Relaxed structures from a DFT study of B on Mg's site next to interstitial H in MgO (Fm-3m)

They can include metastable forms, forms that only their symmetry keeps from distorting, and reference structures, such as a clean host or a free molecule. Many lattices were held, and may come from another functional. Learned potentials proposed many of the starting structures, and made any amorphous part.

A supercell with the defect (1 B, 1 H, 38 Mg and 39 O atoms), relaxed in HSE06:
79
Lattice="-6.3057 4.2038 -6.3057 4.2038 6.3057 -6.3057 6.3057 -4.2038 -6.3057" pbc="T T T"
Mg 2.11 4.224 -14.748
O 4.178 4.203 -14.742
O 2.103 6.295 -14.687
Mg 4.182 6.311 -14.714
Mg 6.28 4.219 -14.637
O -0.189 2.23 -12.74
O 8.412 1.88 -12.615
Mg 2.129 2.101 -12.619
O 4.18 2.09 -12.608
Mg 6.363 2.162 -12.61
O 2.09 4.199 -12.603
Mg 4.145 4.203 -12.604
O 6.085 4.212 -12.615
Mg 0.074 4.283 -12.627
O 0.002 6.311 -12.602
Mg 2.103 6.322 -12.602
O 4.167 6.324 -12.602
Mg -0.016 8.422 -12.603
Mg 8.408 2.162 -10.569
Mg 6.36 4.208 -10.563
O -0.011 0.024 -10.531
Mg 2.075 0.01 -10.517
O 4.2 0.003 -10.517
Mg 6.337 0.023 -10.538
O 8.419 -0.044 -10.507
Mg -0.079 2.114 -10.481
O 2.058 2.099 -10.541
Mg 4.211 2.131 -10.535
O 6.31 2.116 -10.523
Mg -2.087 4.128 -10.477
O 0 4.206 -10.514
Mg 2.089 4.2 -10.48
O 4.169 4.207 -10.486
O -2.082 6.26 -10.533
Mg 0.005 6.315 -10.48
O 2.095 6.34 -10.465
Mg 4.199 6.288 -10.507
Mg -2.111 8.409 -10.509
O 0.022 8.419 -10.47
O -2.098 2.11 -10.289
Mg 6.385 -2.083 -8.49
Mg 4.223 0.079 -8.492
O 2.111 -0.002 -8.413
O 6.337 0.037 -8.449
O 0.02 2.097 -8.373
Mg 2.09 2.089 -8.414
O 4.207 2.1 -8.413
Mg 6.333 2.131 -8.435
Mg -4.2 4.187 -8.402
O -2.099 4.229 -8.372
Mg 0.004 4.2 -8.378
O 2.101 4.167 -8.415
Mg 4.206 4.202 -8.412
O 6.282 4.211 -8.38
O -4.199 6.3 -8.403
Mg -2.092 6.305 -8.398
O 0.023 6.33 -8.396
Mg -2.11 2.1 -8.345
Mg 2.111 6.284 -8.326
O 4.328 -1.974 -8.223
B 4.633 -1.67 -6.737
O 4.33 -0.186 -6.433
Mg 2.081 -0.08 -6.315
O 2.148 2.039 -6.306
O -2.124 2.112 -6.288
Mg 0.006 2.088 -6.301
Mg 4.228 2.127 -6.315
Mg 2.101 4.137 -6.298
O -4.255 4.232 -6.302
Mg -2.094 4.223 -6.302
O -0.013 4.169 -6.299
O 4.226 4.174 -6.296
Mg 4.122 6.286 -6.315
H 3.973 -2.331 -6.081
O 2.123 -0.007 -4.219
Mg -2.097 2.117 -4.236
O -0.002 2.096 -4.21
Mg 2.135 2.074 -4.217
O -0.003 0.02 -2.101

A supercell with the defect (1 B, 1 H, 38 Mg and 39 O atoms), relaxed in PBEsol:
79
Lattice="-6.3057 4.2038 -6.3057 4.2038 6.3057 -6.3057 6.3057 -4.2038 -6.3057" pbc="T T T"
Mg 2.11 4.224 -14.746
O 4.18 4.204 -14.742
O 2.103 6.295 -14.688
Mg 4.185 6.311 -14.714
Mg 6.284 4.218 -14.638
O -0.186 2.223 -12.733
O 8.412 1.884 -12.614
Mg 2.126 2.102 -12.62
O 4.182 2.09 -12.609
Mg 6.362 2.16 -12.61
O 2.09 4.199 -12.603
Mg 4.145 4.203 -12.605
O 6.09 4.212 -12.615
Mg 0.073 4.282 -12.626
O 0.002 6.312 -12.603
Mg 2.104 6.322 -12.602
O 4.169 6.323 -12.603
Mg -0.015 8.423 -12.603
Mg 8.408 2.161 -10.567
Mg 6.359 4.207 -10.562
O -0.009 0.022 -10.53
Mg 2.076 0.009 -10.516
O 4.2 0.003 -10.518
Mg 6.336 0.023 -10.538
O 8.418 -0.041 -10.506
Mg -0.077 2.113 -10.485
O 2.059 2.1 -10.541
Mg 4.21 2.131 -10.535
O 6.308 2.114 -10.521
Mg -2.088 4.129 -10.482
O 0 4.207 -10.517
Mg 2.091 4.202 -10.481
O 4.171 4.208 -10.487
O -2.083 6.26 -10.534
Mg 0.005 6.315 -10.482
O 2.097 6.34 -10.466
Mg 4.202 6.288 -10.509
Mg -2.11 8.41 -10.51
O 0.023 8.418 -10.47
O -2.099 2.109 -10.294
Mg 6.384 -2.084 -8.489
Mg 4.222 0.078 -8.491
O 2.114 -0.002 -8.413
O 6.332 0.034 -8.444
O 0.02 2.098 -8.375
Mg 2.091 2.091 -8.415
O 4.207 2.102 -8.412
Mg 6.332 2.131 -8.435
Mg -4.199 4.188 -8.403
O -2.099 4.228 -8.375
Mg 0.004 4.202 -8.381
O 2.101 4.169 -8.415
Mg 4.206 4.205 -8.411
O 6.283 4.212 -8.382
O -4.198 6.301 -8.403
Mg -2.091 6.306 -8.4
O 0.023 6.329 -8.399
Mg -2.108 2.101 -8.345
Mg 2.111 6.288 -8.328
O 4.322 -1.981 -8.225
B 4.627 -1.678 -6.731
O 4.323 -0.185 -6.426
Mg 2.084 -0.079 -6.315
O 2.147 2.039 -6.307
O -2.123 2.113 -6.287
Mg 0.007 2.089 -6.302
Mg 4.228 2.125 -6.315
Mg 2.101 4.136 -6.299
O -4.254 4.232 -6.302
Mg -2.095 4.223 -6.303
O -0.012 4.172 -6.3
O 4.225 4.175 -6.297
Mg 4.124 6.29 -6.314
H 3.96 -2.346 -6.063
O 2.122 -0.005 -4.219
Mg -2.096 2.117 -4.232
O -0.001 2.098 -4.211
Mg 2.134 2.076 -4.217
O -0.002 0.022 -2.101

A supercell with the defect (1 B, 1 H, 38 Mg and 39 O atoms), relaxed in RPBE:
79
Lattice="-6.3057 4.2038 -6.3057 4.2038 6.3057 -6.3057 6.3057 -4.2038 -6.3057" pbc="T T T"
Mg 2.11 4.224 -14.745
O 4.181 4.203 -14.741
O 2.103 6.295 -14.689
Mg 4.186 6.31 -14.715
Mg 6.287 4.216 -14.639
O -0.182 2.217 -12.726
O 8.411 1.89 -12.613
Mg 2.124 2.102 -12.62
O 4.183 2.09 -12.609
Mg 6.362 2.159 -12.609
O 2.091 4.199 -12.604
Mg 4.147 4.203 -12.606
O 6.096 4.211 -12.614
Mg 0.072 4.282 -12.625
O 0.001 6.313 -12.603
Mg 2.104 6.323 -12.602
O 4.171 6.323 -12.603
Mg -0.015 8.424 -12.602
Mg 8.407 2.159 -10.566
Mg 6.358 4.206 -10.562
O -0.008 0.022 -10.529
Mg 2.077 0.009 -10.516
O 4.2 0.002 -10.517
Mg 6.334 0.023 -10.538
O 8.418 -0.039 -10.506
Mg -0.076 2.112 -10.488
O 2.059 2.101 -10.541
Mg 4.209 2.131 -10.534
O 6.307 2.113 -10.52
Mg -2.089 4.129 -10.485
O 0 4.208 -10.518
Mg 2.092 4.203 -10.482
O 4.173 4.208 -10.487
O -2.083 6.26 -10.534
Mg 0.005 6.315 -10.483
O 2.097 6.34 -10.466
Mg 4.203 6.289 -10.509
Mg -2.109 8.41 -10.51
O 0.023 8.418 -10.469
O -2.099 2.108 -10.3
Mg 6.384 -2.085 -8.488
Mg 4.22 0.078 -8.49
O 2.115 -0.002 -8.413
O 6.33 0.032 -8.441
O 0.02 2.099 -8.377
Mg 2.091 2.091 -8.416
O 4.206 2.102 -8.411
Mg 6.33 2.132 -8.434
Mg -4.199 4.188 -8.404
O -2.099 4.228 -8.376
Mg 0.003 4.203 -8.384
O 2.102 4.17 -8.415
Mg 4.206 4.206 -8.41
O 6.283 4.212 -8.383
O -4.198 6.302 -8.403
Mg -2.09 6.306 -8.401
O 0.023 6.328 -8.4
Mg -2.108 2.101 -8.347
Mg 2.11 6.29 -8.328
O 4.316 -1.987 -8.23
B 4.624 -1.681 -6.727
O 4.317 -0.181 -6.42
Mg 2.086 -0.078 -6.314
O 2.146 2.039 -6.307
O -2.123 2.113 -6.287
Mg 0.007 2.09 -6.303
Mg 4.226 2.122 -6.315
Mg 2.101 4.137 -6.299
O -4.254 4.232 -6.302
Mg -2.096 4.222 -6.303
O -0.012 4.173 -6.301
O 4.225 4.176 -6.297
Mg 4.125 6.293 -6.313
H 3.965 -2.342 -6.069
O 2.122 -0.005 -4.219
Mg -2.096 2.117 -4.228
O -0.001 2.099 -4.211
Mg 2.133 2.077 -4.216
O -0.001 0.023 -2.101

A supercell with the defect (1 B, 1 H, 38 Mg and 39 O atoms), relaxed in r2SCAN:
79
Lattice="-6.3057 4.2038 -6.3057 4.2038 6.3057 -6.3057 6.3057 -4.2038 -6.3057" pbc="T T T"
Mg 2.109 4.224 -14.747
O 4.178 4.204 -14.741
O 2.102 6.295 -14.687
Mg 4.183 6.311 -14.714
Mg 6.279 4.218 -14.638
O -0.18 2.227 -12.736
O 8.412 1.882 -12.615
Mg 2.127 2.101 -12.619
O 4.18 2.09 -12.609
Mg 6.363 2.161 -12.609
O 2.09 4.199 -12.603
Mg 4.145 4.203 -12.604
O 6.087 4.212 -12.616
Mg 0.074 4.283 -12.626
O 0.002 6.311 -12.602
Mg 2.103 6.322 -12.602
O 4.168 6.323 -12.602
Mg -0.016 8.422 -12.603
Mg 8.408 2.162 -10.568
Mg 6.359 4.207 -10.562
O -0.01 0.022 -10.53
Mg 2.075 0.01 -10.517
O 4.2 0.003 -10.518
Mg 6.336 0.022 -10.538
O 8.418 -0.043 -10.507
Mg -0.078 2.113 -10.48
O 2.059 2.099 -10.54
Mg 4.21 2.131 -10.535
O 6.31 2.116 -10.523
Mg -2.088 4.129 -10.477
O -0.001 4.206 -10.514
Mg 2.09 4.199 -10.481
O 4.169 4.208 -10.486
O -2.083 6.261 -10.532
Mg 0.005 6.315 -10.481
O 2.096 6.339 -10.466
Mg 4.199 6.288 -10.507
Mg -2.111 8.409 -10.509
O 0.021 8.418 -10.471
O -2.098 2.11 -10.291
Mg 6.385 -2.084 -8.49
Mg 4.222 0.079 -8.492
O 2.112 -0.002 -8.413
O 6.335 0.036 -8.447
O 0.019 2.097 -8.374
Mg 2.091 2.09 -8.413
O 4.208 2.101 -8.413
Mg 6.332 2.13 -8.435
Mg -4.201 4.188 -8.401
O -2.099 4.228 -8.373
Mg 0.004 4.201 -8.379
O 2.101 4.167 -8.415
Mg 4.206 4.202 -8.412
O 6.282 4.211 -8.38
O -4.199 6.3 -8.404
Mg -2.093 6.305 -8.398
O 0.022 6.329 -8.397
Mg -2.11 2.1 -8.345
Mg 2.11 6.284 -8.327
O 4.326 -1.976 -8.233
B 4.631 -1.673 -6.735
O 4.328 -0.177 -6.431
Mg 2.08 -0.079 -6.315
O 2.147 2.04 -6.306
O -2.123 2.112 -6.287
Mg 0.006 2.089 -6.302
Mg 4.228 2.125 -6.315
Mg 2.101 4.137 -6.298
O -4.253 4.231 -6.301
Mg -2.095 4.223 -6.302
O -0.012 4.17 -6.299
O 4.225 4.174 -6.296
Mg 4.124 6.286 -6.314
H 3.974 -2.329 -6.081
O 2.123 -0.007 -4.219
Mg -2.097 2.117 -4.234
O -0.001 2.097 -4.21
Mg 2.134 2.075 -4.217
O -0.003 0.02 -2.101
